Relaxed structures from a DFT study of these cases:
- a 2-atom Ta cluster on Ir(111)
- a single Ta adatom on Ir(111)
- a 3-atom Ta cluster on Ir(111)
- a 4-atom Ta cluster on Ir(111)
- a 5-atom Ta cluster on Ir(111)
- a 6-atom Ta cluster on Ir(111)

They can include metastable forms and reference structures, such as a clean host or a free molecule. Learned potentials proposed many of the starting structures, and made any amorphous part.

A slab (Ir64Ta4), relaxed in r2SCAN+rVV10 with the first 32 atoms held:
68
Lattice="10.8442 0 0 5.4221 9.3913 0 0 0 25.1" pbc="T T F"
Ir 1.356 0.783 2
Ir 4.067 0.783 2
Ir 6.778 0.783 2
Ir 9.489 0.783 2
Ir 2.711 3.13 2
Ir 5.422 3.13 2
Ir 8.133 3.13 2
Ir 10.844 3.13 2
Ir 4.067 5.478 2
Ir 6.778 5.478 2
Ir 9.489 5.478 2
Ir 12.2 5.478 2
Ir 5.422 7.826 2
Ir 8.133 7.826 2
Ir 10.844 7.826 2
Ir 13.555 7.826 2
Ir 2.711 1.565 4.214
Ir 5.422 1.565 4.214
Ir 8.133 1.565 4.214
Ir 10.844 1.565 4.214
Ir 4.067 3.913 4.214
Ir 6.778 3.913 4.214
Ir 9.489 3.913 4.214
Ir 12.2 3.913 4.214
Ir 5.422 6.261 4.214
Ir 8.133 6.261 4.214
Ir 10.844 6.261 4.214
Ir 13.555 6.261 4.214
Ir 6.778 8.609 4.214
Ir 9.489 8.609 4.214
Ir 12.2 8.609 4.214
Ir 14.911 8.609 4.214
Ir 2.719 0.007 6.401
Ir 5.451 0.006 6.421
Ir 10.827 0.004 6.389
Ir 4.075 2.353 6.397
Ir 9.467 2.36 6.41
Ir 12.19 2.363 6.399
Ir 5.424 4.691 6.393
Ir 8.135 4.686 6.386
Ir 10.847 4.7 6.4
Ir 13.548 4.69 6.398
Ir 4.067 7.043 6.394
Ir 6.771 7.04 6.38
Ir 9.508 7.049 6.382
Ir 12.189 7.041 6.394
Ir 13.556 9.388 6.4
Ir 6.793 2.343 6.459
Ir 1.39 0.771 8.564
Ir 4.056 0.769 8.582
Ir 2.734 3.109 8.579
Ta 8.158 3.208 8.619
Ir 4.068 5.453 8.573
Ir 6.734 5.516 8.557
Ir 5.435 7.821 8.588
Ir 8.116 7.827 8.557
Ir 10.822 7.816 8.582
Ir 9.582 0.746 8.658
Ir 10.893 3.039 8.699
Ir 5.367 3.161 8.719
Ir 12.238 5.469 8.706
Ir 9.402 5.561 8.657
Ir 13.558 7.709 8.654
Ir 6.724 0.733 8.775
Ta 10.611 4.643 10.487
Ta 13.807 9.224 10.536
Ta 6.612 2.284 10.69
Ir 9.115 2.337 10.803

A slab (Ir64Ta4, net moment 0.5 μB), relaxed in RPBE with the first 32 atoms held:
68
Lattice="10.9924 0 0 5.4962 9.5197 0 0 0 25.4431" pbc="T T F"
Ir 1.375 0.794 2.027
Ir 4.122 0.794 2.027
Ir 6.871 0.794 2.027
Ir 9.619 0.794 2.027
Ir 2.748 3.173 2.027
Ir 5.496 3.173 2.027
Ir 8.244 3.173 2.027
Ir 10.992 3.173 2.027
Ir 4.122 5.553 2.027
Ir 6.871 5.553 2.027
Ir 9.619 5.553 2.027
Ir 12.367 5.553 2.027
Ir 5.496 7.933 2.027
Ir 8.244 7.933 2.027
Ir 10.992 7.933 2.027
Ir 13.74 7.933 2.027
Ir 2.748 1.586 4.272
Ir 5.496 1.586 4.272
Ir 8.244 1.586 4.272
Ir 10.992 1.586 4.272
Ir 4.122 3.966 4.272
Ir 6.871 3.966 4.272
Ir 9.619 3.966 4.272
Ir 12.367 3.966 4.272
Ir 5.496 6.347 4.272
Ir 8.244 6.347 4.272
Ir 10.992 6.347 4.272
Ir 13.74 6.347 4.272
Ir 6.871 8.727 4.272
Ir 9.619 8.727 4.272
Ir 12.367 8.727 4.272
Ir 15.115 8.727 4.272
Ir 8.248 4.743 6.448
Ir 10.989 4.743 6.448
Ir 2.747 4.751 6.437
Ir 5.498 4.751 6.437
Ir 2.743 0.017 6.489
Ir 5.502 0.017 6.489
Ir 1.389 2.376 6.498
Ir 4.122 2.394 6.498
Ir 6.855 2.376 6.498
Ir 9.618 2.371 6.467
Ir 4.122 7.133 6.456
Ir 6.87 7.14 6.481
Ir 12.367 7.14 6.481
Ir 9.618 7.153 6.472
Ir 5.492 9.506 6.497
Ir 13.745 9.506 6.497
Ir 4.122 5.617 8.644
Ir 1.382 0.81 8.708
Ir 6.863 0.81 8.708
Ir 8.288 3.156 8.677
Ir 10.949 3.156 8.677
Ir 9.618 5.549 8.66
Ir 6.984 5.598 8.707
Ir 12.253 5.598 8.706
Ir 8.279 7.96 8.685
Ir 10.958 7.96 8.685
Ir 4.122 0.779 8.844
Ir 9.619 0.793 8.868
Ir 2.631 3.238 8.898
Ir 5.613 3.238 8.898
Ir 5.62 7.92 8.952
Ir 13.617 7.92 8.952
Ta 4.122 2.549 10.679
Ta 5.465 5.47 10.725
Ta 13.771 5.47 10.725
Ta 15.115 8.502 10.738

A slab (Ir64Ta4, net moment 0.3 μB), relaxed in PBEsol with the first 32 atoms held:
68
Lattice="10.834 0 0 5.417 9.3825 0 0 0 25.0764" pbc="T T F"
Ir 1.355 0.782 1.998
Ir 4.063 0.782 1.998
Ir 6.772 0.782 1.998
Ir 9.48 0.782 1.998
Ir 2.708 3.127 1.998
Ir 5.417 3.127 1.998
Ir 8.125 3.127 1.998
Ir 10.834 3.127 1.998
Ir 4.063 5.473 1.998
Ir 6.772 5.473 1.998
Ir 9.48 5.473 1.998
Ir 12.188 5.473 1.998
Ir 5.417 7.819 1.998
Ir 8.125 7.819 1.998
Ir 10.834 7.819 1.998
Ir 13.542 7.819 1.998
Ir 2.708 1.564 4.21
Ir 5.417 1.564 4.21
Ir 8.125 1.564 4.21
Ir 10.834 1.564 4.21
Ir 4.063 3.909 4.21
Ir 6.772 3.909 4.21
Ir 9.48 3.909 4.21
Ir 12.189 3.909 4.21
Ir 5.417 6.255 4.21
Ir 8.125 6.255 4.21
Ir 10.834 6.255 4.21
Ir 13.542 6.255 4.21
Ir 6.772 8.601 4.21
Ir 9.48 8.601 4.21
Ir 12.188 8.601 4.21
Ir 14.897 8.601 4.21
Ir 2.705 4.682 6.35
Ir 5.421 4.682 6.35
Ir 2.705 0.016 6.401
Ir 5.421 0.016 6.401
Ir 1.367 2.34 6.406
Ir 6.759 2.34 6.407
Ir 9.48 2.337 6.377
Ir 4.063 2.359 6.411
Ir 8.13 4.675 6.36
Ir 10.829 4.675 6.36
Ir 4.063 7.032 6.369
Ir 6.773 7.037 6.389
Ir 9.48 7.049 6.384
Ir 12.187 7.037 6.389
Ir 5.413 9.37 6.41
Ir 13.547 9.37 6.41
Ir 4.063 5.533 8.519
Ir 9.48 5.469 8.54
Ir 1.361 0.797 8.586
Ir 6.765 0.797 8.586
Ir 8.165 3.113 8.555
Ir 10.795 3.113 8.555
Ir 6.874 5.512 8.576
Ir 12.085 5.512 8.576
Ir 8.156 7.841 8.564
Ir 10.803 7.841 8.564
Ir 4.063 0.765 8.698
Ir 9.48 0.779 8.716
Ir 2.602 3.186 8.751
Ir 5.523 3.186 8.751
Ir 5.532 7.808 8.797
Ir 13.428 7.808 8.796
Ta 4.063 2.501 10.529
Ta 5.387 5.376 10.581
Ta 13.572 5.376 10.581
Ta 14.897 8.349 10.586

A slab (Ir64Ta4, net moment 1.6 μB), relaxed in RPBE with the first 32 atoms held:
68
Lattice="10.9924 0 0 5.4962 9.5197 0 0 0 25.4431" pbc="T T F"
Ir 1.375 0.794 2.027
Ir 4.122 0.794 2.027
Ir 6.871 0.794 2.027
Ir 9.619 0.794 2.027
Ir 2.748 3.173 2.027
Ir 5.496 3.173 2.027
Ir 8.244 3.173 2.027
Ir 10.992 3.173 2.027
Ir 4.122 5.553 2.027
Ir 6.871 5.553 2.027
Ir 9.619 5.553 2.027
Ir 12.367 5.553 2.027
Ir 5.496 7.933 2.027
Ir 8.244 7.933 2.027
Ir 10.992 7.933 2.027
Ir 13.74 7.933 2.027
Ir 2.748 1.586 4.272
Ir 5.496 1.586 4.272
Ir 8.244 1.586 4.272
Ir 10.992 1.586 4.272
Ir 4.122 3.966 4.272
Ir 6.871 3.966 4.272
Ir 9.619 3.966 4.272
Ir 12.367 3.966 4.272
Ir 5.496 6.347 4.272
Ir 8.244 6.347 4.272
Ir 10.992 6.347 4.272
Ir 13.74 6.347 4.272
Ir 6.871 8.727 4.272
Ir 9.619 8.727 4.272
Ir 12.367 8.727 4.272
Ir 15.115 8.727 4.272
Ir 0.004 0.008 6.469
Ir 8.241 0.008 6.469
Ir 4.122 2.388 6.483
Ir 6.894 2.394 6.498
Ir 9.618 2.392 6.474
Ir 12.343 2.394 6.498
Ir 2.743 4.753 6.468
Ir 5.501 4.753 6.468
Ir 8.255 4.754 6.474
Ir 10.982 4.754 6.474
Ir 4.122 7.14 6.464
Ir 6.879 7.139 6.468
Ir 9.618 7.112 6.498
Ir 12.358 7.139 6.468
Ir 8.238 9.516 6.483
Ir 10.999 9.516 6.483
Ir 9.618 0.71 8.726
Ir 1.391 0.771 8.688
Ir 4.122 0.793 8.675
Ir 6.854 0.771 8.688
Ir 2.776 3.17 8.688
Ir 5.469 3.17 8.688
Ir 4.122 5.558 8.669
Ir 6.798 5.595 8.725
Ir 12.439 5.595 8.725
Ir 5.492 7.931 8.669
Ir 13.745 7.931 8.669
Ir 8.234 7.959 8.688
Ir 11.003 7.959 8.688
Ir 8.173 3.132 8.87
Ir 11.063 3.132 8.87
Ir 9.618 5.635 8.87
Ta 9.619 2.245 10.779
Ta 8.128 4.827 10.779
Ta 11.109 4.828 10.779
Ta 9.619 3.967 12.758

A slab (Ir64Ta4, net moment 1 μB), relaxed in PBEsol with the first 32 atoms held:
68
Lattice="10.834 0 0 5.417 9.3825 0 0 0 25.0764" pbc="T T F"
Ir 1.355 0.782 1.998
Ir 4.063 0.782 1.998
Ir 6.772 0.782 1.998
Ir 9.48 0.782 1.998
Ir 2.708 3.127 1.998
Ir 5.417 3.127 1.998
Ir 8.125 3.127 1.998
Ir 10.834 3.127 1.998
Ir 4.063 5.473 1.998
Ir 6.772 5.473 1.998
Ir 9.48 5.473 1.998
Ir 12.188 5.473 1.998
Ir 5.417 7.819 1.998
Ir 8.125 7.819 1.998
Ir 10.834 7.819 1.998
Ir 13.542 7.819 1.998
Ir 2.708 1.564 4.21
Ir 5.417 1.564 4.21
Ir 8.125 1.564 4.21
Ir 10.834 1.564 4.21
Ir 4.063 3.909 4.21
Ir 6.772 3.909 4.21
Ir 9.48 3.909 4.21
Ir 12.189 3.909 4.21
Ir 5.417 6.255 4.21
Ir 8.125 6.255 4.21
Ir 10.834 6.255 4.21
Ir 13.542 6.255 4.21
Ir 6.772 8.601 4.21
Ir 9.48 8.601 4.21
Ir 12.188 8.601 4.21
Ir 14.897 8.601 4.21
Ir 0.004 0.006 6.381
Ir 8.122 0.006 6.381
Ir 4.063 2.351 6.394
Ir 6.791 2.357 6.408
Ir 9.48 2.357 6.386
Ir 12.169 2.357 6.408
Ir 2.705 4.686 6.381
Ir 5.42 4.686 6.381
Ir 8.136 4.685 6.386
Ir 10.824 4.685 6.386
Ir 4.063 7.037 6.377
Ir 6.778 7.037 6.381
Ir 9.48 7.015 6.408
Ir 12.182 7.037 6.381
Ir 8.121 9.38 6.394
Ir 10.839 9.38 6.394
Ir 4.063 5.479 8.55
Ir 5.412 7.816 8.55
Ir 13.547 7.816 8.55
Ir 9.48 0.709 8.585
Ir 1.369 0.761 8.568
Ir 4.063 0.782 8.555
Ir 6.757 0.761 8.568
Ir 2.734 3.125 8.568
Ir 5.392 3.125 8.568
Ir 6.708 5.509 8.585
Ir 12.251 5.509 8.585
Ir 8.115 7.841 8.568
Ir 10.845 7.841 8.568
Ir 8.062 3.091 8.727
Ir 10.898 3.091 8.728
Ir 9.48 5.546 8.727
Ta 9.48 2.197 10.626
Ta 7.997 4.765 10.626
Ta 10.963 4.766 10.626
Ta 9.48 3.909 12.52

A slab (Ir64Ta5, net moment 2.7 μB), relaxed in r2SCAN+rVV10 with the first 32 atoms held:
69
Lattice="10.8442 0 0 5.4221 9.3913 0 0 0 25.1" pbc="T T F"
Ir 1.356 0.783 2
Ir 4.067 0.783 2
Ir 6.778 0.783 2
Ir 9.489 0.783 2
Ir 2.711 3.13 2
Ir 5.422 3.13 2
Ir 8.133 3.13 2
Ir 10.844 3.13 2
Ir 4.067 5.478 2
Ir 6.778 5.478 2
Ir 9.489 5.478 2
Ir 12.2 5.478 2
Ir 5.422 7.826 2
Ir 8.133 7.826 2
Ir 10.844 7.826 2
Ir 13.555 7.826 2
Ir 2.711 1.565 4.214
Ir 5.422 1.565 4.214
Ir 8.133 1.565 4.214
Ir 10.844 1.565 4.214
Ir 4.067 3.913 4.214
Ir 6.778 3.913 4.214
Ir 9.489 3.913 4.214
Ir 12.2 3.913 4.214
Ir 5.422 6.261 4.214
Ir 8.133 6.261 4.214
Ir 10.844 6.261 4.214
Ir 13.555 6.261 4.214
Ir 6.778 8.609 4.214
Ir 9.489 8.609 4.214
Ir 12.2 8.609 4.214
Ir 14.911 8.609 4.214
Ir 6.769 2.333 6.405
Ir 9.491 2.345 6.39
Ir 4.076 2.353 6.38
Ir 12.195 2.353 6.382
Ir 5.405 4.696 6.405
Ir 8.137 4.698 6.395
Ir 10.86 4.705 6.399
Ir 13.552 4.699 6.389
Ir 6.776 7.047 6.39
Ir 14.904 7.042 6.389
Ir 9.505 7.053 6.399
Ir 12.218 7.054 6.398
Ir 8.135 9.384 6.382
Ir 10.845 9.387 6.389
Ir 13.551 9.386 6.39
Ir 16.258 9.386 6.383
Ir 1.348 0.778 8.561
Ir 3.99 0.809 8.637
Ir 2.696 3.051 8.637
Ir 5.429 3.135 8.577
Ir 10.838 3.133 8.576
Ir 8.137 3.153 8.575
Ir 6.8 5.47 8.575
Ir 9.46 5.462 8.565
Ir 8.132 7.819 8.576
Ir 6.76 0.847 8.699
Ir 9.551 0.845 8.661
Ir 4.114 5.431 8.699
Ir 12.136 5.48 8.719
Ir 5.507 7.849 8.661
Ir 10.814 7.77 8.721
Ir 13.579 7.84 8.692
Ta 8.197 0.194 10.639
Ta 13.452 4.588 10.57
Ta 4.266 7.003 10.64
Ta 10.699 9.356 10.571
Ta 12.342 7.126 10.905

A slab (Ir64Ta5, net moment 0.1 μB), relaxed in r2SCAN+rVV10 with the first 32 atoms held:
69
Lattice="10.8442 0 0 5.4221 9.3913 0 0 0 25.1" pbc="T T F"
Ir 1.356 0.783 2
Ir 4.067 0.783 2
Ir 6.778 0.783 2
Ir 9.489 0.783 2
Ir 2.711 3.13 2
Ir 5.422 3.13 2
Ir 8.133 3.13 2
Ir 10.844 3.13 2
Ir 4.067 5.478 2
Ir 6.778 5.478 2
Ir 9.489 5.478 2
Ir 12.2 5.478 2
Ir 5.422 7.826 2
Ir 8.133 7.826 2
Ir 10.844 7.826 2
Ir 13.555 7.826 2
Ir 2.711 1.565 4.214
Ir 5.422 1.565 4.214
Ir 8.133 1.565 4.214
Ir 10.844 1.565 4.214
Ir 4.067 3.913 4.214
Ir 6.778 3.913 4.214
Ir 9.489 3.913 4.214
Ir 12.2 3.913 4.214
Ir 5.422 6.261 4.214
Ir 8.133 6.261 4.214
Ir 10.844 6.261 4.214
Ir 13.555 6.261 4.214
Ir 6.778 8.609 4.214
Ir 9.489 8.609 4.214
Ir 12.2 8.609 4.214
Ir 14.911 8.609 4.214
Ir 1.362 2.34 6.402
Ir 4.063 2.345 6.385
Ir 6.766 2.349 6.396
Ir 9.496 2.344 6.397
Ir 5.429 4.692 6.407
Ir 8.127 4.706 6.396
Ir 10.849 4.695 6.385
Ir 13.548 4.714 6.375
Ir 6.778 7.048 6.384
Ir 9.499 7.045 6.378
Ir 14.891 7.041 6.375
Ir 12.181 7.055 6.418
Ir 5.432 9.39 6.402
Ir 8.146 9.384 6.391
Ir 10.848 9.382 6.378
Ir 13.559 9.388 6.385
Ir 4.063 0.85 8.632
Ir 6.842 0.817 8.625
Ir 9.487 0.796 8.576
Ir 8.136 3.129 8.564
Ir 10.832 3.126 8.575
Ir 2.688 3.177 8.641
Ir 5.429 3.159 8.601
Ir 9.491 5.407 8.625
Ir 4.055 5.485 8.559
Ir 6.756 5.459 8.601
Ir 12.209 5.471 8.57
Ir 5.37 7.823 8.641
Ir 8.073 7.796 8.632
Ir 13.567 7.823 8.571
Ir 10.867 7.815 8.758
Ir 1.34 0.792 8.858
Ta 5.409 0.16 10.623
Ta 9.345 6.978 10.623
Ta 2.876 1.625 10.702
Ta 6.808 8.435 10.702
Ta 8.835 8.986 12.353

A slab (Ir64Ta5, net moment 1.6 μB), relaxed in RPBE with the first 32 atoms held:
69
Lattice="10.9924 0 0 5.4962 9.5197 0 0 0 25.4431" pbc="T T F"
Ir 1.375 0.794 2.027
Ir 4.122 0.794 2.027
Ir 6.871 0.794 2.027
Ir 9.619 0.794 2.027
Ir 2.748 3.173 2.027
Ir 5.496 3.173 2.027
Ir 8.244 3.173 2.027
Ir 10.992 3.173 2.027
Ir 4.122 5.553 2.027
Ir 6.871 5.553 2.027
Ir 9.619 5.553 2.027
Ir 12.367 5.553 2.027
Ir 5.496 7.933 2.027
Ir 8.244 7.933 2.027
Ir 10.992 7.933 2.027
Ir 13.74 7.933 2.027
Ir 2.748 1.586 4.272
Ir 5.496 1.586 4.272
Ir 8.244 1.586 4.272
Ir 10.992 1.586 4.272
Ir 4.122 3.966 4.272
Ir 6.871 3.966 4.272
Ir 9.619 3.966 4.272
Ir 12.367 3.966 4.272
Ir 5.496 6.347 4.272
Ir 8.244 6.347 4.272
Ir 10.992 6.347 4.272
Ir 13.74 6.347 4.272
Ir 6.871 8.727 4.272
Ir 9.619 8.727 4.272
Ir 12.367 8.727 4.272
Ir 15.115 8.727 4.272
Ir 4.133 2.386 6.465
Ir 6.862 2.364 6.487
Ir 9.62 2.376 6.473
Ir 12.362 2.386 6.467
Ir 5.479 4.761 6.487
Ir 8.248 4.762 6.477
Ir 11.011 4.77 6.484
Ir 13.737 4.763 6.474
Ir 6.868 7.143 6.473
Ir 15.107 7.139 6.475
Ir 9.636 7.151 6.484
Ir 12.385 7.151 6.483
Ir 8.248 9.512 6.467
Ir 10.994 9.515 6.475
Ir 13.736 9.514 6.475
Ir 16.48 9.515 6.467
Ir 1.365 0.788 8.673
Ir 5.503 3.177 8.687
Ir 8.248 3.196 8.685
Ir 10.983 3.172 8.688
Ir 6.892 5.545 8.685
Ir 9.589 5.536 8.677
Ir 8.239 7.925 8.688
Ir 4.043 0.821 8.76
Ir 6.856 0.86 8.824
Ir 9.676 0.856 8.775
Ir 2.732 3.091 8.76
Ir 4.172 5.507 8.823
Ir 13.762 7.945 8.802
Ir 5.579 7.952 8.775
Ir 12.297 5.556 8.853
Ir 10.96 7.872 8.853
Ta 13.643 4.658 10.702
Ta 10.856 9.487 10.702
Ta 8.311 0.161 10.8
Ta 4.295 7.116 10.8
Ta 12.551 7.246 11.087

A slab (Ir64Ta5, net moment 1.1 μB), relaxed in PBEsol with the first 32 atoms held:
69
Lattice="10.834 0 0 5.417 9.3825 0 0 0 25.0764" pbc="T T F"
Ir 1.355 0.782 1.998
Ir 4.063 0.782 1.998
Ir 6.772 0.782 1.998
Ir 9.48 0.782 1.998
Ir 2.708 3.127 1.998
Ir 5.417 3.127 1.998
Ir 8.125 3.127 1.998
Ir 10.834 3.127 1.998
Ir 4.063 5.473 1.998
Ir 6.772 5.473 1.998
Ir 9.48 5.473 1.998
Ir 12.188 5.473 1.998
Ir 5.417 7.819 1.998
Ir 8.125 7.819 1.998
Ir 10.834 7.819 1.998
Ir 13.542 7.819 1.998
Ir 2.708 1.564 4.21
Ir 5.417 1.564 4.21
Ir 8.125 1.564 4.21
Ir 10.834 1.564 4.21
Ir 4.063 3.909 4.21
Ir 6.772 3.909 4.21
Ir 9.48 3.909 4.21
Ir 12.189 3.909 4.21
Ir 5.417 6.255 4.21
Ir 8.125 6.255 4.21
Ir 10.834 6.255 4.21
Ir 13.542 6.255 4.21
Ir 6.772 8.601 4.21
Ir 9.48 8.601 4.21
Ir 12.188 8.601 4.21
Ir 14.897 8.601 4.21
Ir 6.765 2.334 6.396
Ir 9.481 2.344 6.386
Ir 4.072 2.351 6.377
Ir 12.183 2.352 6.38
Ir 5.404 4.692 6.396
Ir 8.129 4.693 6.389
Ir 10.849 4.699 6.395
Ir 13.54 4.695 6.386
Ir 6.77 7.039 6.386
Ir 9.493 7.046 6.395
Ir 12.205 7.046 6.391
Ir 14.892 7.035 6.383
Ir 8.128 9.375 6.38
Ir 10.835 9.378 6.386
Ir 13.539 9.379 6.384
Ir 16.243 9.378 6.38
Ir 1.346 0.777 8.552
Ir 3.991 0.808 8.623
Ir 9.53 0.836 8.637
Ir 2.696 3.052 8.623
Ir 5.421 3.13 8.568
Ir 8.128 3.146 8.565
Ir 10.825 3.126 8.568
Ir 6.789 5.466 8.565
Ir 9.452 5.457 8.557
Ir 5.489 7.835 8.638
Ir 8.12 7.812 8.568
Ir 6.763 0.841 8.68
Ir 4.109 5.436 8.68
Ir 12.123 5.477 8.706
Ir 10.805 7.761 8.706
Ir 13.562 7.83 8.66
Ta 13.45 4.6 10.554
Ta 10.71 9.349 10.554
Ta 8.183 0.139 10.66
Ta 4.212 7.016 10.66
Ta 12.357 7.134 10.922

A slab (Ir64Ta5), relaxed in RPBE with the first 32 atoms held:
69
Lattice="10.9924 0 0 5.4962 9.5197 0 0 0 25.4431" pbc="T T F"
Ir 1.375 0.794 2.027
Ir 4.122 0.794 2.027
Ir 6.871 0.794 2.027
Ir 9.619 0.794 2.027
Ir 2.748 3.173 2.027
Ir 5.496 3.173 2.027
Ir 8.244 3.173 2.027
Ir 10.992 3.173 2.027
Ir 4.122 5.553 2.027
Ir 6.871 5.553 2.027
Ir 9.619 5.553 2.027
Ir 12.367 5.553 2.027
Ir 5.496 7.933 2.027
Ir 8.244 7.933 2.027
Ir 10.992 7.933 2.027
Ir 13.74 7.933 2.027
Ir 2.748 1.586 4.272
Ir 5.496 1.586 4.272
Ir 8.244 1.586 4.272
Ir 10.992 1.586 4.272
Ir 4.122 3.966 4.272
Ir 6.871 3.966 4.272
Ir 9.619 3.966 4.272
Ir 12.367 3.966 4.272
Ir 5.496 6.347 4.272
Ir 8.244 6.347 4.272
Ir 10.992 6.347 4.272
Ir 13.74 6.347 4.272
Ir 6.871 8.727 4.272
Ir 9.619 8.727 4.272
Ir 12.367 8.727 4.272
Ir 15.115 8.727 4.272
Ir 0.012 0 6.486
Ir 1.38 2.37 6.486
Ir 4.119 2.376 6.468
Ir 6.858 2.38 6.48
Ir 9.626 2.376 6.479
Ir 5.503 4.756 6.49
Ir 8.238 4.77 6.48
Ir 10.998 4.76 6.47
Ir 13.733 4.777 6.459
Ir 6.873 7.145 6.468
Ir 9.628 7.142 6.462
Ir 15.096 7.138 6.459
Ir 12.346 7.152 6.502
Ir 8.258 9.512 6.475
Ir 10.996 9.51 6.463
Ir 13.743 9.516 6.47
Ir 6.936 0.828 8.745
Ir 9.616 0.808 8.688
Ir 5.504 3.204 8.715
Ir 8.248 3.171 8.675
Ir 10.979 3.169 8.688
Ir 6.847 5.531 8.715
Ir 9.622 5.479 8.745
Ir 12.376 5.544 8.684
Ir 4.11 5.56 8.672
Ir 13.753 7.929 8.684
Ir 4.119 0.866 8.751
Ir 2.724 3.221 8.758
Ir 5.443 7.929 8.758
Ir 8.18 7.899 8.751
Ir 11.016 7.92 8.883
Ir 1.356 0.804 8.988
Ta 5.469 0.155 10.763
Ta 2.913 1.635 10.847
Ta 9.47 7.086 10.763
Ta 6.91 8.559 10.847
Ta 8.952 9.111 12.518

A slab (Ir64Ta5), relaxed in PBEsol with the first 32 atoms held:
69
Lattice="10.834 0 0 5.417 9.3825 0 0 0 25.0764" pbc="T T F"
Ir 1.355 0.782 1.998
Ir 4.063 0.782 1.998
Ir 6.772 0.782 1.998
Ir 9.48 0.782 1.998
Ir 2.708 3.127 1.998
Ir 5.417 3.127 1.998
Ir 8.125 3.127 1.998
Ir 10.834 3.127 1.998
Ir 4.063 5.473 1.998
Ir 6.772 5.473 1.998
Ir 9.48 5.473 1.998
Ir 12.188 5.473 1.998
Ir 5.417 7.819 1.998
Ir 8.125 7.819 1.998
Ir 10.834 7.819 1.998
Ir 13.542 7.819 1.998
Ir 2.708 1.564 4.21
Ir 5.417 1.564 4.21
Ir 8.125 1.564 4.21
Ir 10.834 1.564 4.21
Ir 4.063 3.909 4.21
Ir 6.772 3.909 4.21
Ir 9.48 3.909 4.21
Ir 12.189 3.909 4.21
Ir 5.417 6.255 4.21
Ir 8.125 6.255 4.21
Ir 10.834 6.255 4.21
Ir 13.542 6.255 4.21
Ir 6.772 8.601 4.21
Ir 9.48 8.601 4.21
Ir 12.188 8.601 4.21
Ir 14.897 8.601 4.21
Ir 0.009 0.001 6.395
Ir 1.358 2.337 6.395
Ir 4.062 2.344 6.378
Ir 6.761 2.347 6.392
Ir 9.485 2.343 6.391
Ir 5.423 4.688 6.403
Ir 8.119 4.7 6.392
Ir 10.839 4.69 6.383
Ir 13.537 4.707 6.372
Ir 6.772 7.038 6.378
Ir 9.491 7.038 6.372
Ir 12.171 7.047 6.41
Ir 14.88 7.034 6.371
Ir 8.137 9.376 6.385
Ir 10.839 9.373 6.373
Ir 13.546 9.379 6.384
Ir 4.058 0.847 8.612
Ir 6.831 0.812 8.611
Ir 9.479 0.796 8.567
Ir 8.128 3.126 8.556
Ir 10.821 3.121 8.567
Ir 2.687 3.169 8.619
Ir 5.423 3.153 8.599
Ir 9.484 5.406 8.609
Ir 4.051 5.48 8.554
Ir 6.752 5.455 8.599
Ir 12.198 5.466 8.564
Ir 5.37 7.817 8.619
Ir 8.067 7.79 8.611
Ir 13.553 7.814 8.564
Ir 10.854 7.807 8.741
Ir 1.342 0.789 8.836
Ta 5.396 0.155 10.612
Ta 9.333 6.977 10.612
Ta 2.873 1.619 10.691
Ta 6.805 8.431 10.689
Ta 8.82 8.98 12.31

A slab (Ir64Ta6, net moment 3.4 μB), relaxed in r2SCAN+rVV10 with the first 32 atoms held:
70
Lattice="10.8442 0 0 5.4221 9.3913 0 0 0 25.1" pbc="T T F"
Ir 1.356 0.783 2
Ir 4.067 0.783 2
Ir 6.778 0.783 2
Ir 9.489 0.783 2
Ir 2.711 3.13 2
Ir 5.422 3.13 2
Ir 8.133 3.13 2
Ir 10.844 3.13 2
Ir 4.067 5.478 2
Ir 6.778 5.478 2
Ir 9.489 5.478 2
Ir 12.2 5.478 2
Ir 5.422 7.826 2
Ir 8.133 7.826 2
Ir 10.844 7.826 2
Ir 13.555 7.826 2
Ir 2.711 1.565 4.214
Ir 5.422 1.565 4.214
Ir 8.133 1.565 4.214
Ir 10.844 1.565 4.214
Ir 4.067 3.913 4.214
Ir 6.778 3.913 4.214
Ir 9.489 3.913 4.214
Ir 12.2 3.913 4.214
Ir 5.422 6.261 4.214
Ir 8.133 6.261 4.214
Ir 10.844 6.261 4.214
Ir 13.555 6.261 4.214
Ir 6.778 8.609 4.214
Ir 9.489 8.609 4.214
Ir 12.2 8.609 4.214
Ir 14.911 8.609 4.214
Ir 2.699 0.007 6.37
Ir 5.435 0.007 6.37
Ir 1.37 2.347 6.397
Ir 6.763 2.347 6.397
Ir 9.489 2.348 6.399
Ir 4.067 2.351 6.389
Ir 2.722 4.702 6.4
Ir 5.412 4.702 6.4
Ir 8.127 4.709 6.397
Ir 10.851 4.709 6.397
Ir 4.067 7.031 6.4
Ir 6.775 7.042 6.389
Ir 9.489 7.029 6.37
Ir 12.203 7.042 6.389
Ir 5.43 9.379 6.397
Ir 13.547 9.379 6.397
Ir 4.067 0.716 8.612
Ir 1.345 0.789 8.578
Ir 6.788 0.789 8.578
Ir 9.489 0.807 8.568
Ir 8.154 3.118 8.568
Ir 10.823 3.118 8.568
Ir 9.489 5.466 8.578
Ir 8.191 7.859 8.612
Ir 10.787 7.859 8.612
Ir 2.652 3.116 8.709
Ir 5.482 3.117 8.709
Ir 6.819 5.434 8.708
Ir 12.158 5.433 8.708
Ir 4.066 5.478 8.748
Ir 5.405 7.885 8.708
Ir 13.573 7.885 8.708
Ta 4.064 2.207 10.547
Ta 6.9 7.115 10.546
Ta 12.077 7.113 10.547
Ta 5.436 4.688 10.878
Ta 13.54 4.688 10.878
Ta 14.91 7.061 10.877
